Relaxed structures: NbCo2Ni

Films of NbCo2Ni with (0001) faces were cut to different thicknesses. Each has the bulk's composition, and bare surfaces. Indices refer to the conventional cell of the ordered crystal (R-3m). The in-plane lattice was held at the bulk's, and all atoms relaxed.

NbCo2Ni (R-3m), spin-polarized, relaxed in r2SCAN (doubtful):
{"group": "R-3m", "cell": {"a": 5.143, "c": 18.68}, "sites": [["Co", "18h", 0.0187, 0.5094, 0.2231], ["Nb", "3a", 0, 0, 0], ["Nb", "6c", 0, 0, 0.2159], ["Ni", "9e", 0, 0.5, 0]]}

The (0001) surface of NbCo2Ni (R-3m), 6.2 Å film, spin-polarized, relaxed in PBEsol:
12
Lattice="5.1135 0 0 -2.5567 4.4284 0 0 0 17.3553" pbc="T T F"
Nb 0 0 6.583
Co 2.557 0.002 6.656
Co 1.28 2.213 6.656
Co 3.834 2.213 6.656
Ni 1.278 0.738 8.678
Ni 3.835 0.738 8.678
Nb 0 2.952 8.678
Ni 2.557 2.952 8.678
Co 0 1.474 10.7
Co -1.28 3.691 10.7
Co 1.28 3.691 10.7
Nb 2.557 1.476 10.772

The (0001) surface of NbCo2Ni (R-3m), 6.2 Å film, spin-polarized, relaxed in r2SCAN:
12
Lattice="5.1427 0 0 -2.5714 4.4537 0 0 0 17.3553" pbc="T T F"
Nb 0 0 6.552
Co -1.282 2.229 6.598
Co 1.282 2.229 6.598
Co 0 4.45 6.598
Ni 1.286 0.742 8.678
Ni 3.857 0.742 8.678
Nb 0 2.969 8.678
Ni 2.571 2.969 8.678
Co 0 1.488 10.757
Nb 2.571 1.485 10.803
Co -1.282 3.71 10.757
Co 1.282 3.71 10.757

The (0001) surface of NbCo2Ni (R-3m), 12.3 Å film, spin-polarized, relaxed in PBEsol:
24
Lattice="5.1135 0 0 -2.5567 4.4284 0 0 0 23.5302" pbc="T T F"
Nb 0 0 6.608
Co -1.276 2.216 6.647
Co 1.276 2.216 6.647
Co 0 4.426 6.647
Ni 1.282 0.74 8.659
Ni 3.831 0.74 8.659
Ni 2.557 2.948 8.659
Nb 0 2.952 8.666
Co 0 1.397 10.712
Co -1.347 3.73 10.712
Co 1.347 3.73 10.712
Nb 2.557 1.476 10.878
Nb 0 2.952 12.652
Co 1.21 0.698 12.818
Co 3.904 0.698 12.818
Co 2.557 3.032 12.818
Ni 0 1.48 14.871
Nb 2.557 1.476 14.865
Ni -1.275 3.688 14.871
Ni 1.275 3.688 14.871
Nb 0 0 16.922
Co 2.557 0.003 16.883
Co 1.281 2.213 16.883
Co 3.833 2.213 16.883

The (0001) surface of NbCo2Ni (R-3m), 12.3 Å film, spin-polarized, relaxed in r2SCAN:
24
Lattice="5.1427 0 0 -2.5714 4.4537 0 0 0 23.5302" pbc="T T F"
Nb 0 0 6.542
Co -1.275 2.233 6.581
Co 1.275 2.233 6.581
Co 0 4.442 6.581
Ni 1.283 0.741 8.632
Ni 3.859 0.741 8.632
Ni 2.571 2.972 8.632
Nb 0 2.969 8.671
Co 0 1.396 10.713
Co -1.362 3.756 10.713
Co 1.362 3.756 10.713
Nb 2.571 1.485 10.848
Nb 0 2.969 12.682
Co 1.209 0.698 12.817
Co 3.934 0.698 12.817
Co 2.571 3.058 12.817
Ni 0 1.482 14.898
Nb 2.571 1.485 14.859
Ni -1.288 3.713 14.898
Ni 1.288 3.713 14.898
Co 2.571 0.012 16.95
Co 1.296 2.221 16.95
Co 3.846 2.221 16.95
Nb 0 0 16.988

The (0001) surface of NbCo2Ni (R-3m), 18.5 Å film, spin-polarized, relaxed in PBEsol:
36
Lattice="5.1135 0 0 -2.5567 4.4284 0 0 0 29.7052" pbc="T T F"
Nb 0 0 6.604
Co -1.275 2.216 6.646
Co 1.275 2.216 6.646
Co 0 4.424 6.646
Ni 1.281 0.739 8.654
Ni 3.833 0.739 8.654
Ni 2.557 2.95 8.654
Nb 0 2.952 8.676
Co 0 1.397 10.71
Co -1.347 3.73 10.71
Co 1.347 3.73 10.71
Nb 2.557 1.476 10.87
Nb 0 2.952 12.672
Co 1.212 0.7 12.813
Co 3.902 0.7 12.813
Co 2.557 3.029 12.813
Ni 0 1.476 14.853
Nb 2.557 1.476 14.853
Ni -1.278 3.69 14.853
Ni 1.278 3.69 14.853
Co -1.212 2.253 16.893
Co 1.212 2.253 16.893
Co 0 4.352 16.893
Nb 0 0 17.033
Nb 2.557 1.476 18.835
Co 0 1.556 18.995
Co -1.209 3.651 18.995
Co 1.21 3.651 18.995
Nb 0 0 21.029
Ni 2.557 0.003 21.051
Ni 1.281 2.213 21.051
Ni 3.833 2.213 21.051
Co 1.275 0.736 23.059
Co 3.839 0.736 23.059
Nb 0 2.952 23.101
Co 2.557 2.956 23.059

The (0001) surface of NbCo2Ni (R-3m), 18.5 Å film, spin-polarized, relaxed in r2SCAN:
36
Lattice="5.1427 0 0 -2.5714 4.4537 0 0 0 29.7052" pbc="T T F"
Nb 0 0 6.514
Co -1.275 2.233 6.556
Co 1.275 2.233 6.556
Co 0 4.442 6.556
Ni 1.283 0.741 8.607
Ni 3.86 0.741 8.607
Nb 0 2.969 8.648
Ni 2.571 2.972 8.607
Co 0 1.396 10.688
Co -1.362 3.756 10.688
Co 1.362 3.756 10.688
Nb 2.571 1.485 10.828
Nb 0 2.969 12.665
Co 1.213 0.7 12.793
Co 3.93 0.7 12.793
Co 2.571 3.053 12.793
Ni 0 1.485 14.853
Nb 2.571 1.485 14.853
Ni -1.286 3.711 14.853
Ni 1.286 3.711 14.853
Co -1.213 2.269 16.912
Co 1.213 2.269 16.912
Co 0 4.37 16.912
Nb 0 0 17.041
Nb 2.571 1.485 18.877
Co 0 1.573 19.017
Co -1.209 3.667 19.017
Co 1.209 3.667 19.017
Nb 0 0 21.057
Ni -1.283 2.228 21.098
Ni 1.283 2.228 21.098
Ni 0 4.451 21.098
Co 1.275 0.736 23.149
Co 3.867 0.736 23.149
Co 2.571 2.981 23.149
Nb 0 2.969 23.191
